Relaxed structures from a DFT study of Ga on As's site at the Ga core of the 90° Shockley partial in GaAs (F-43m)

They can include metastable forms and reference structures, such as a clean host or a free molecule. Learned potentials proposed many of the starting structures, and made any amorphous part.

The defect in the dipole's cell (As287Ga289), relaxed in r2SCAN:
576
Lattice="19.6274 -19.6999 0.0151 21.968 19.6999 -0.0305 0 0 16.0337" pbc="T T T"
As 20.465 -16.828 0.024
Ga 22.747 -15.994 0.029
As 15.681 -13.552 0.029
As 22.63 -13.54 0.014
Ga 17.994 -12.721 0.026
Ga 24.9 -12.672 0.007
As 10.985 -10.283 0.033
As 17.966 -10.259 0.017
Ga 13.316 -9.446 0.012
Ga 20.281 -9.436 0.012
As 20.315 -6.977 0.006
Ga 15.692 -6.155 0.005
Ga 29.468 -6.227 0.005
Ga 8.638 -6.118 0.029
Ga 22.63 -6.148 -0.001
As 36.204 -3.726 0.027
As 8.629 -3.646 0.037
Ga 3.864 -2.873 0.027
As 38.185 -0.429 0.005
Ga 1.199 0.421 0.011
As 35.441 2.804 0.023
As 7.663 2.944 0.025
As 21.116 2.868 -0.012
Ga 16.563 3.704 -0.004
Ga 37.745 3.684 0.014
As 30.603 6.084 0.024
As 16.673 6.156 0
As 23.578 6.16 -0.007
Ga 32.946 6.922 0.018
Ga 12.16 7.043 -0.013
Ga 18.979 6.982 -0.007
Ga 25.917 6.967 -0.003
As 19.017 9.435 -0.001
As 25.958 9.434 -0.001
As 12.145 9.46 -0.013
Ga 14.443 10.255 0.019
Ga 21.321 10.265 -0.006
Ga 28.288 10.252 0.013
As 21.296 12.722 -0.006
As 28.283 12.727 0.004
Ga 16.679 13.535 0.004
Ga 23.604 13.544 -0.006
As 23.519 16.003 -0.011
Ga 18.842 16.82 -0.001
Ga 31.751 -2.989 0.107
As 3.587 -0.409 0.056
Ga 35.817 0.33 0.077
Ga 13.63 0.52 0.06
Ga 30.598 3.594 0.061
As 14.405 12.683 0.052
Ga 8.38 0.57 0.174
As 32.233 -0.678 0.434
Ga 11.051 0.741 1.85
As 12.268 -3.687 1.94
As 28.735 -0.475 1.938
Ga 24.298 0.422 1.925
As 16.998 -16.831 2.032
Ga 19.292 -15.995 2.029
As 19.178 -13.539 2.023
As 26.051 -13.469 2.003
Ga 14.471 -12.771 2.035
Ga 21.475 -12.714 2.018
As 14.468 -10.285 2.025
As 21.436 -10.259 2.012
As 28.307 -10.205 1.994
Ga 30.624 -9.461 2.002
Ga 9.819 -9.427 2.04
Ga 16.796 -9.445 2.024
Ga 23.733 -9.424 2.008
As 16.834 -6.973 2.022
As 23.757 -6.975 2.003
As 30.615 -7.046 1.995
As 9.836 -6.935 2.032
Ga 19.167 -6.155 2.012
Ga 26.059 -6.16 1.994
Ga 12.195 -6.144 1.998
As 5.082 -3.661 2.037
As 19.284 -3.693 2.01
As 26.144 -3.712 1.99
Ga 21.623 -2.859 1.994
Ga 28.452 -2.926 1.984
Ga 7.413 -2.791 2.047
Ga 14.644 -2.85 1.989
Ga 35.105 -2.828 2.039
As 14.972 -0.392 1.958
As 21.926 -0.41 1.974
Ga 17.333 0.414 1.973
Ga 39.334 0.414 1.984
As 4.268 2.878 2.015
As 17.666 2.861 1.993
As 24.621 2.867 1.976
As 10.913 3.128 2.017
Ga 34.184 3.521 2.042
Ga 27.009 3.65 1.983
Ga 19.989 3.699 1.988
Ga 6.498 3.802 2.006
Ga 13.231 3.832 2.003
As 34.109 6.037 2.015
As 27.086 6.123 1.993
As 20.112 6.155 1.995
As 13.268 6.252 2.006
Ga 29.441 6.916 2.035
Ga 15.575 7.007 2.006
Ga 22.43 6.987 1.995
Ga 8.695 7.078 1.972
As 15.585 9.44 2.015
As 22.476 9.446 1.999
As 29.464 9.407 2.016
Ga 17.876 10.267 2.001
Ga 24.796 10.27 2
As 17.839 12.712 2.001
As 24.784 12.735 2
Ga 20.129 13.537 1.997
Ga 27.106 13.568 2.005
As 20.03 15.985 1.989
Ga 22.312 16.815 1.986
As 22.043 19.276 1.968
Ga 32.894 -6.211 2.085
As 32.863 -3.792 2.132
As 34.66 -0.443 2.064
Ga 4.758 0.442 2.053
As 31.725 2.725 2.092
As 7.184 -0.311 2.16
Ga 31.05 0.323 2.268
Ga 11.154 -2.832 3.948
As 11.72 -0.405 3.87
Ga 27.624 0.388 3.902
Ga 35.976 0.375 3.898
As 20.453 -16.828 4.033
Ga 22.734 -15.989 4.032
As 15.696 -13.547 4.033
As 22.624 -13.538 4.023
Ga 18.007 -12.718 4.026
Ga 24.902 -12.692 4.021
As 10.985 -10.292 4.037
As 17.975 -10.259 4.022
As 24.865 -10.252 4.013
Ga 13.312 -9.437 4.032
Ga 20.288 -9.435 4.016
Ga 27.153 -9.434 4.001
As 13.338 -6.955 4.026
As 20.32 -6.979 4.012
As 27.157 -7.011 4
Ga 29.47 -6.296 3.993
Ga 15.677 -6.126 4.026
Ga 22.631 -6.146 4.006
Ga 8.675 -6.046 4.037
As 29.472 -3.891 3.973
As 15.767 -3.651 4.03
As 22.739 -3.693 3.998
As 36.255 -3.733 4.01
As 8.692 -3.531 4.045
Ga 3.814 -2.878 4.019
Ga 18.139 -2.855 4.011
Ga 25.056 -2.87 3.99
As 3.511 -0.417 3.99
As 18.409 -0.402 4.018
As 25.31 -0.42 3.971
As 38.311 -0.429 4.022
Ga 1.177 0.42 3.996
Ga 14.028 0.428 4.044
Ga 20.786 0.423 3.985
As 28.145 2.812 4.009
As 35.471 2.822 4.036
As 14.278 2.888 3.987
As 21.121 2.87 3.987
As 7.564 3.02 4.028
Ga 16.58 3.704 4.004
Ga 23.468 3.697 3.98
Ga 37.769 3.694 4.006
Ga 9.799 3.927 4.046
As 16.678 6.155 4.007
As 23.585 6.16 3.992
As 9.83 6.329 3.984
Ga 32.947 6.912 4.015
Ga 18.982 6.978 4.001
Ga 25.923 6.973 3.992
Ga 12.142 7.056 4.01
As 19.014 9.429 4.001
As 25.969 9.445 3.999
As 12.139 9.476 4.004
Ga 14.448 10.243 4.022
Ga 21.316 10.258 4.003
Ga 28.303 10.276 4.01
As 14.43 12.668 4.043
As 21.285 12.712 4.002
As 28.311 12.763 4.006
Ga 16.702 13.528 4.011
Ga 23.588 13.532 4
As 23.486 15.988 3.995
Ga 18.892 16.817 4.004
Ga 30.592 3.561 4.089
As 30.602 6.061 4.059
Ga 31.703 -3.02 4.15
Ga 8.083 0.632 4.315
As 31.221 -0.624 4.635
Ga 10.26 0.641 5.47
As 28.895 -0.597 5.735
As 34.91 -0.451 5.93
As 10.937 2.965 5.947
As 16.992 -16.832 6.048
Ga 19.286 -15.995 6.042
As 19.174 -13.54 6.034
As 26.039 -13.477 6.039
Ga 14.517 -12.727 6.038
Ga 21.47 -12.713 6.028
As 14.493 -10.259 6.032
As 21.435 -10.258 6.022
As 28.304 -10.198 6.011
Ga 9.82 -9.428 6.037
Ga 16.816 -9.433 6.025
Ga 23.731 -9.423 6.015
Ga 30.617 -9.442 6.022
As 16.85 -6.968 6.018
As 23.756 -6.976 6.011
As 30.616 -7.019 6.019
As 9.831 -6.933 6.037
Ga 19.178 -6.15 6.014
Ga 26.06 -6.17 6.004
Ga 12.174 -6.088 6.03
As 5.007 -3.717 6.023
As 19.293 -3.692 6.005
As 26.135 -3.729 5.997
As 12.223 -3.592 6.035
Ga 28.443 -2.988 5.955
Ga 21.626 -2.858 6.001
Ga 35.12 -2.911 6.008
Ga 7.304 -2.834 6.022
As 21.903 -0.407 5.992
Ga 24.237 0.439 5.976
Ga 39.388 0.424 6.011
As 4.225 2.881 6.034
As 17.686 2.868 6.007
As 24.597 2.88 5.994
Ga 20.006 3.696 5.997
Ga 26.971 3.686 5.98
Ga 34.273 3.67 6.035
Ga 6.469 3.786 6.038
Ga 13.228 3.756 5.994
As 27.071 6.148 6.003
As 34.164 6.135 6.024
As 13.26 6.195 5.994
As 20.117 6.154 6.003
Ga 29.426 6.941 6.032
Ga 15.561 6.991 6.011
Ga 22.434 6.976 5.999
Ga 8.685 7.08 5.994
As 15.58 9.428 6.022
As 22.47 9.433 6.005
As 29.458 9.424 6.019
Ga 17.877 10.246 6.007
Ga 24.788 10.246 6.005
As 17.849 12.687 6.005
As 24.758 12.706 6.005
Ga 20.135 13.529 6.012
Ga 27.072 13.525 6.002
As 20.04 15.979 6.011
Ga 22.32 16.816 6.009
As 22.088 19.281 6.007
Ga 32.918 -6.248 6.063
As 32.893 -3.822 6.109
Ga 14.628 -2.797 6.056
As 6.741 -0.417 6.07
Ga 4.471 0.419 6.054
Ga 17.297 0.425 6.059
As 31.936 2.8 6.112
As 14.907 -0.339 6.179
Ga 32.642 0.415 6.336
As 10.146 -0.407 7.704
Ga 27.855 0.41 7.836
Ga 10.817 -2.804 7.943
As 25.446 -0.408 7.914
Ga 35.966 0.37 7.936
Ga 9.857 3.836 7.935
Ga 22.715 -15.981 8.042
As 15.693 -13.553 8.045
As 22.623 -13.527 8.037
Ga 18.005 -12.72 8.041
Ga 24.896 -12.657 8.027
As 10.984 -10.276 8.046
As 17.974 -10.259 8.032
As 24.878 -10.216 8.023
Ga 13.313 -9.436 8.032
Ga 20.287 -9.433 8.027
Ga 27.174 -9.391 8.013
As 13.35 -6.954 8.016
As 20.321 -6.974 8.02
As 27.201 -6.954 8.012
Ga 8.599 -6.155 8.038
Ga 29.514 -6.172 8.017
Ga 15.696 -6.149 8.024
Ga 22.635 -6.141 8.014
As 36.249 -3.777 8.009
As 8.511 -3.691 8.03
As 15.811 -3.687 8.017
As 22.749 -3.683 8.004
As 29.572 -3.722 7.999
Ga 3.82 -2.896 8.044
Ga 18.169 -2.868 8.016
Ga 25.069 -2.848 7.99
As 18.475 -0.419 8.022
As 38.288 -0.432 8.015
Ga 7.876 0.429 8.029
Ga 20.807 0.427 8
As 28.177 2.848 7.96
As 35.465 2.811 8.04
As 7.632 2.9 8.001
As 21.121 2.874 8.008
As 14.362 3.011 8.01
Ga 23.462 3.705 8.001
Ga 37.776 3.689 8.031
Ga 16.645 3.769 8.009
As 30.603 6.084 8.031
As 16.709 6.201 8.014
As 23.575 6.16 8.009
As 9.835 6.257 7.97
Ga 32.944 6.932 8.021
Ga 12.139 7.021 7.99
Ga 19.006 7.006 8.01
Ga 25.912 6.962 8.012
As 12.139 9.444 7.995
As 19.025 9.449 8.017
As 25.948 9.424 8.015
Ga 14.44 10.235 8.028
Ga 28.276 10.235 8.024
Ga 21.327 10.263 8.013
As 21.29 12.713 8.019
As 28.25 12.702 8.014
Ga 16.705 13.488 8.008
Ga 23.592 13.527 8.015
As 23.489 15.981 8.018
Ga 18.878 16.803 8.016
As 20.442 -16.827 8.056
As 3.462 -0.439 8.091
Ga 1.145 0.418 8.08
Ga 30.602 3.592 8.059
As 14.416 12.666 8.059
Ga 31.896 -3.003 8.172
Ga 13.866 0.632 8.253
As 32.462 -0.616 8.647
Ga 11.616 0.679 9.269
As 34.717 -0.605 9.801
As 12.221 -3.559 9.912
As 28.745 -0.461 9.905
Ga 24.298 0.429 9.937
As 10.992 2.989 9.89
As 19.176 -13.538 10.048
As 26.046 -13.491 10.015
Ga 14.473 -12.774 10.044
Ga 21.472 -12.709 10.041
As 14.472 -10.291 10.032
As 21.438 -10.255 10.032
As 28.303 -10.224 10.007
Ga 16.8 -9.451 10.036
Ga 30.617 -9.477 10.008
Ga 23.734 -9.417 10.027
As 30.608 -7.059 10.008
As 16.841 -6.981 10.032
As 23.763 -6.967 10.018
As 9.835 -6.926 10.036
Ga 19.172 -6.158 10.025
Ga 12.175 -6.064 9.986
Ga 26.066 -6.146 10.01
As 19.294 -3.697 10.022
As 26.154 -3.696 9.996
Ga 35.119 -3.02 10.029
Ga 21.628 -2.856 10.006
Ga 28.466 -2.916 9.995
Ga 14.66 -2.824 10.002
As 21.937 -0.407 9.991
As 4.243 2.878 10.03
As 17.695 2.876 10.019
As 24.62 2.873 9.995
Ga 34.16 3.546 10.031
Ga 20.007 3.705 10.018
Ga 27.008 3.654 9.999
Ga 6.484 3.772 9.961
Ga 13.236 3.869 9.979
As 27.085 6.126 10.009
As 34.103 6.052 10.021
As 20.12 6.16 10.017
As 13.278 6.276 10.01
Ga 29.439 6.924 10.042
Ga 15.587 7.016 10.019
Ga 22.434 6.983 10.017
Ga 8.694 7.054 9.965
As 15.59 9.444 10.03
As 22.472 9.439 10.021
As 29.464 9.414 10.028
Ga 17.882 10.265 10.025
Ga 24.79 10.252 10.021
As 17.841 12.708 10.031
As 24.763 12.712 10.023
Ga 20.131 13.532 10.025
Ga 27.08 13.526 10.026
As 20.026 15.983 10.027
Ga 22.31 16.814 10.025
As 17.001 -16.829 10.063
Ga 19.296 -15.991 10.062
Ga 9.822 -9.421 10.051
Ga 32.901 -6.289 10.106
As 5.023 -3.712 10.057
Ga 7.347 -2.901 10.083
As 6.932 -0.437 10.09
As 15.12 -0.398 10.073
Ga 4.57 0.428 10.074
Ga 17.434 0.423 10.054
Ga 39.311 0.418 10.05
As 31.703 2.757 10.116
As 22.021 19.274 10.055
As 32.865 -3.869 10.201
Ga 31.022 0.369 10.342
As 11.482 -0.297 11.634
Ga 27.642 0.384 11.907
Ga 9.905 3.843 11.894
As 15.678 -13.559 12.049
As 22.624 -13.54 12.046
Ga 17.995 -12.728 12.047
Ga 24.905 -12.703 12.032
As 10.983 -10.288 12.05
As 17.968 -10.267 12.039
As 24.864 -10.261 12.027
Ga 13.309 -9.431 12.024
Ga 20.282 -9.441 12.034
Ga 27.154 -9.447 12.014
As 20.318 -6.984 12.027
As 27.151 -7.022 12.013
As 13.337 -6.946 11.995
Ga 29.464 -6.314 12.011
Ga 8.68 -6.068 12.05
Ga 15.683 -6.138 12.032
Ga 22.628 -6.147 12.02
As 29.452 -3.907 11.985
As 15.78 -3.669 12.029
As 22.74 -3.693 12.009
As 8.709 -3.557 12.046
Ga 18.153 -2.863 12.024
Ga 25.055 -2.865 11.997
Ga 11.15 -2.76 11.978
As 25.322 -0.415 11.977
As 38.095 -0.433 11.981
Ga 13.921 0.43 12.025
Ga 20.84 0.423 12.027
Ga 35.69 0.392 11.995
As 28.142 2.815 12.024
As 35.42 2.843 12.03
As 14.254 2.897 11.982
As 21.13 2.873 12.019
As 7.617 3.036 12.004
Ga 16.567 3.7 12.014
Ga 23.474 3.699 12.008
Ga 37.756 3.68 12.022
As 16.676 6.154 12.024
As 23.588 6.16 12.015
As 9.838 6.265 11.958
Ga 32.942 6.917 12.033
Ga 18.981 6.979 12.02
Ga 25.927 6.971 12.015
Ga 12.137 7.051 12.007
As 19.013 9.432 12.028
As 25.971 9.442 12.02
As 12.13 9.468 12.016
Ga 14.447 10.216 12.042
Ga 21.317 10.259 12.025
Ga 28.304 10.27 12.029
As 21.286 12.714 12.03
As 28.312 12.756 12.023
Ga 16.69 13.512 12.042
Ga 23.591 13.531 12.028
As 23.493 15.989 12.029
Ga 18.854 16.817 12.024
As 20.465 -16.829 12.066
Ga 22.746 -15.988 12.059
As 36.226 -3.742 12.074
Ga 3.828 -2.889 12.064
As 3.539 -0.422 12.107
As 18.485 -0.415 12.072
Ga 1.178 0.419 12.081
Ga 7.663 0.645 12.085
Ga 30.57 3.602 12.115
As 30.592 6.087 12.072
As 14.425 12.636 12.077
Ga 31.675 -3.038 12.191
As 31.136 -0.637 12.61
Ga 10.939 0.732 13.743
As 28.858 -0.633 13.757
As 10.934 3.117 13.949
As 26.061 -13.484 14.045
Ga 21.463 -12.721 14.049
As 14.484 -10.257 14.035
As 21.426 -10.267 14.041
As 28.308 -10.228 14.015
Ga 30.614 -9.456 14.038
Ga 16.809 -9.437 14.041
Ga 23.723 -9.435 14.029
As 16.846 -6.975 14.032
As 23.743 -6.988 14.025
As 30.598 -7.04 14.039
Ga 19.176 -6.157 14.031
Ga 26.046 -6.188 14.019
Ga 12.191 -6.119 14.01
As 12.245 -3.651 14.013
As 19.297 -3.7 14.023
As 26.103 -3.746 14.007
Ga 28.408 -3.03 13.975
Ga 21.633 -2.863 14.019
Ga 14.622 -2.843 14.043
As 21.941 -0.415 14.027
As 34.725 -0.448 14.037
Ga 24.274 0.432 14.007
Ga 39.24 0.41 14.015
As 4.285 2.879 14.045
As 17.656 2.861 14.025
As 24.606 2.876 14.017
Ga 19.988 3.694 14.02
Ga 26.977 3.68 14.009
Ga 13.255 3.819 13.99
As 27.075 6.144 14.025
As 34.154 6.13 14.039
As 13.269 6.241 14.007
As 20.112 6.152 14.023
Ga 8.711 7.048 13.983
Ga 15.575 7.004 14.029
Ga 22.433 6.979 14.02
As 15.585 9.436 14.05
As 22.477 9.439 14.025
As 29.46 9.427 14.041
Ga 17.877 10.261 14.032
Ga 24.799 10.258 14.025
As 17.839 12.706 14.043
As 24.783 12.724 14.025
Ga 20.125 13.544 14.03
Ga 27.106 13.549 14.027
As 20.022 15.998 14.032
Ga 22.308 16.824 14.029
As 21.997 19.281 14.024
As 16.972 -16.831 14.063
Ga 19.28 -16.003 14.061
As 19.163 -13.547 14.054
Ga 14.506 -12.727 14.054
Ga 9.822 -9.431 14.058
As 9.84 -6.937 14.053
Ga 32.897 -6.265 14.083
As 32.842 -3.852 14.139
As 5.078 -3.679 14.051
Ga 7.42 -2.86 14.055
Ga 35.048 -2.896 14.062
As 14.877 -0.377 14.119
Ga 4.697 0.437 14.096
Ga 17.288 0.418 14.054
As 31.889 2.833 14.116
Ga 34.232 3.663 14.071
Ga 6.524 3.785 14.065
Ga 29.425 6.947 14.061
As 7.152 -0.373 14.203
Ga 32.392 0.425 14.369
Ga 10.986 -0.446 15.807
As 25.471 -0.42 15.947
Ga 27.884 0.395 15.885
As 24.868 -10.236 16.033
Ga 27.163 -9.429 16.021
As 13.351 -6.973 16.022
As 27.167 -6.999 16.025
As 29.483 -3.806 16.013
As 15.804 -3.692 16.028
As 22.746 -3.69 16.026
Ga 18.161 -2.877 16.028
Ga 25.068 -2.859 16.016
Ga 11.007 -2.832 16.012
As 18.458 -0.426 16.022
Ga 20.801 0.421 16.012
As 28.182 2.839 15.986
As 14.237 2.924 16.023
Ga 23.461 3.703 16.019
Ga 9.858 3.907 16.004
As 9.852 6.31 16.001
